Relaxed structures from a DFT study of a stack of orthorhombic Hf0.5Zr0.5O2 between W(001) electrodes

They can include metastable forms and reference structures, such as a clean host or a free molecule. Learned potentials proposed many of the starting structures, and made any amorphous part.

A periodic cell (Hf30O120W78Zr30), relaxed in r2SCAN:
258
Lattice="11.3919 0 0 0.3881 11.6729 0 0.2704 -0.4301 26.0584" pbc="T T T"
W 10.194 6.914 0.036
W 10.858 2.385 0.083
W 3.95 3.286 0.097
W 8.284 4.201 0.062
W 9.468 11.423 0.054
W 8.672 1.982 1.432
W 10.542 4.678 1.435
W 9.8 9.139 1.444
W 2.796 10.014 1.435
W 7.235 10.936 1.43
W 11.26 0.165 1.458
W 4.224 1.083 1.538
W 1.699 2.877 1.466
W 6.134 3.77 1.461
W 3.584 5.523 1.512
W 7.977 6.477 1.46
W 0.983 7.377 1.469
W 5.423 8.291 1.507
W 2.068 0.617 3.103
W 6.473 1.527 3.063
W 10.89 2.431 3.095
W 3.902 3.321 3.133
W 8.331 4.227 3.112
W 1.329 5.1 3.068
W 5.776 6.021 3.082
W 10.167 6.914 3.103
W 3.196 7.786 3.066
W 7.608 8.702 3.092
W 0.628 9.589 3.102
W 5.013 10.482 3.062
W 9.452 11.384 3.082
W 7.238 10.955 4.536
W 11.278 0.174 4.604
W 4.274 1.067 4.608
W 8.689 1.985 4.588
W 1.713 2.867 4.608
W 6.119 3.777 4.601
W 10.506 4.68 4.615
W 3.538 5.556 4.643
W 7.964 6.48 4.649
W 0.981 7.346 4.627
W 9.83 9.145 4.645
W 2.829 10.041 4.601
W 5.399 8.242 4.651
W 6.516 1.579 6.212
W 10.888 2.434 6.199
W 1.284 5.047 6.214
W 5.749 5.958 6.199
W 3.167 7.791 6.209
W 7.632 8.781 6.239
W 0.677 9.616 6.236
W 5.019 10.451 6.195
W 9.451 11.379 6.178
W 2.074 0.6 6.281
W 3.907 3.337 6.269
W 8.269 4.231 6.275
W 10.152 6.89 6.29
W 7.225 11.04 7.481
W 4.329 1.076 7.592
W 11.138 0.143 7.681
W 8.909 1.971 7.689
W 1.695 2.858 7.669
W 6.046 3.802 7.737
W 10.362 4.656 7.735
W 0.984 7.32 7.692
W 2.93 9.977 7.706
W 3.444 5.588 7.824
W 7.894 6.799 7.817
W 5.39 7.886 7.828
W 10.135 9.123 7.896
O 9.871 0.989 9.33
O 1.927 6.17 9.267
O 4.419 6.863 9.294
O 7.151 11.083 9.387
O 4.395 0.97 9.602
O 0.871 2.441 9.632
Hf 2.35 0.726 9.738
O 6.05 3.384 9.725
O 10.969 4.794 9.742
O 3.159 10.33 9.675
O 9.668 9.718 9.788
Hf 7.717 9.171 9.931
Hf 6.344 1.312 10.224
Hf 9.101 5.942 10.194
Hf 10.271 2.825 10.312
Hf 1.729 4.287 10.264
Hf 5.488 5.274 10.351
Hf 4.259 8.786 10.384
Hf 11.015 11.12 10.533
Hf 0.923 7.489 10.552
O 3.563 4.646 11.228
O 6.058 9.186 11.257
O 1.122 -0.076 11.377
O 2.606 2.135 11.429
O 7.908 2.213 11.409
O 10.503 6.907 11.39
O 11.79 9.26 11.413
O 7.362 5.857 11.451
O 9.367 4.321 11.555
O 2.651 8.115 11.574
O 7.448 11.44 11.64
O 4.928 6.922 11.671
O 10.404 1.333 11.814
O 8.322 8.356 11.823
O 0.442 3.542 11.908
O 1.398 5.895 11.866
O 5.228 1.368 12.064
O 3.952 10.384 12.085
O 5.736 4.146 12.24
O 9.946 10.676 12.283
Zr 0.959 1.665 12.69
Zr 4.112 2.936 12.66
Zr 7.665 3.94 12.729
Zr 6.588 7.578 12.722
Zr 2.082 9.96 12.712
Zr 8.499 0.67 12.774
Zr 10.996 5.204 12.839
Zr 3.304 6.288 12.766
Zr 10.112 8.701 12.756
Zr 5.772 11.022 12.753
O 5.955 9.247 13.934
O 1.065 -0.065 13.954
O 2.613 2.094 14
O 7.941 2.317 14.044
O 3.421 4.601 13.964
O 10.408 6.95 13.957
O 0.555 9.096 14.007
O 7.087 -0.219 14.126
O 9.466 4.462 14.05
O 5.017 6.753 14.115
O 2.556 7.308 14.421
O 11.547 2.629 14.472
O 7.057 4.982 14.53
O 7.753 7.564 14.463
O 4.634 0.231 14.573
O 9.758 0.603 14.581
O 5.239 2.905 14.611
O 0.796 5.245 14.553
O 9.506 9.537 14.616
O 3.191 9.879 14.59
Hf 11.197 10.685 15.25
Hf 2.739 0.213 15.306
Hf 6.308 1.351 15.343
Hf 9.68 2.57 15.314
Hf 1.874 3.636 15.297
Hf 5.157 4.894 15.297
Hf 8.742 6.005 15.312
Hf 0.674 7.283 15.291
Hf 4.273 8.327 15.324
Hf 7.586 9.602 15.299
O 0.929 -0.269 16.537
O 2.475 1.902 16.54
O 3.38 4.41 16.536
O 10.312 6.738 16.467
O 5.807 9.074 16.523
O 7.856 2.084 16.586
O 9.374 4.256 16.568
O 4.909 6.578 16.644
O 11.834 8.921 16.625
O 7.317 11.237 16.593
O 0.715 3.651 17.03
O 1.353 6.321 17.05
O 8.232 8.623 17.03
O 10.061 10.686 16.981
O 5.187 1.342 17.095
O 10.315 1.658 17.056
O 5.833 3.995 17.098
O 7.641 6.012 17.102
O 3.13 8.337 17.057
O 3.74 10.973 17.092
Zr 8.623 0.516 17.825
Zr 11.003 5.185 17.759
Zr 10.081 8.697 17.823
Zr 5.624 11.002 17.849
Zr 0.808 1.585 17.851
Zr 4.11 2.885 17.875
Zr 7.701 3.965 17.875
Zr 3.202 6.338 17.887
Zr 6.529 7.55 17.867
Zr 2.041 9.872 17.897
O 10.421 6.968 18.959
O 7.047 -0.155 19.099
O 1.175 -0.051 19.116
O 2.569 2.197 19.099
O 9.53 4.459 19.127
O 3.546 4.662 19.099
O 5.951 9.338 19.108
O 7.989 2.313 19.183
O 5.082 6.87 19.271
O 0.562 9.162 19.356
O 9.451 9.79 19.434
O 9.801 0.603 19.505
O 0.858 5.259 19.527
O 4.657 0.321 19.614
O 11.515 2.61 19.57
O 7.843 7.67 19.566
O 3.346 9.837 19.613
O 5.282 2.908 19.685
O 7.066 4.97 19.659
O 2.644 7.307 19.658
Hf 0.669 7.215 20.233
Hf 8.839 6.083 20.318
Hf 7.603 9.678 20.251
Hf 2.824 0.057 20.45
Hf 6.44 1.345 20.427
Hf 9.655 2.561 20.415
Hf 1.789 3.642 20.355
Hf 5.146 5.01 20.372
Hf 4.348 8.363 20.62
Hf 11.119 10.751 20.571
O 10.411 6.698 21.431
O 2.531 1.826 21.642
O 3.282 4.439 21.645
O 7.551 11.193 21.6
O 9.459 4.322 21.729
O 6.18 8.929 21.716
O 1.463 11.216 21.684
O 7.938 2.207 21.78
O 10.294 1.038 21.878
O 4.853 6.52 21.891
O 10.403 9.562 21.927
O 0.564 3.427 22.028
O 5.788 3.902 22.024
O 7.676 6.261 22.019
O 1.32 6.437 21.992
O 5.256 1.192 22.113
O 4.101 10.785 22.103
O 3.11 8.284 22.275
Zr 4.157 2.789 22.548
Zr 7.605 4.306 22.728
Zr 0.782 1.346 22.756
Zr 11.179 5.315 22.781
Zr 3.057 6.297 23.042
Zr 6.025 10.964 22.982
Zr 6.412 7.416 23.344
Zr 8.88 1.225 23.509
Zr 2.858 9.872 23.634
Zr 10.196 8.928 23.931
O 6.949 0.651 24.037
O 1.516 5.047 24.001
O 8.046 8.463 23.978
O 0.928 9.213 24.026
O 1.93 0.286 24.103
O 6.592 5.433 24.139
O 10.363 6.63 24.107
O 5.2 9.374 24.117
O 9.769 11.004 24.102
O 10.852 1.892 24.212
O 8.498 3.256 24.214
O 3.819 3.312 24.34
W 6.458 0.794 25.923
W 1.757 5.015 25.912
W 5.166 10.196 25.936
W 2.421 0.091 26.039
W 5.989 5.813 25.965
W 3.629 7.116 25.98
W 7.832 8.251 26.035
W 0.917 9.176 26.044
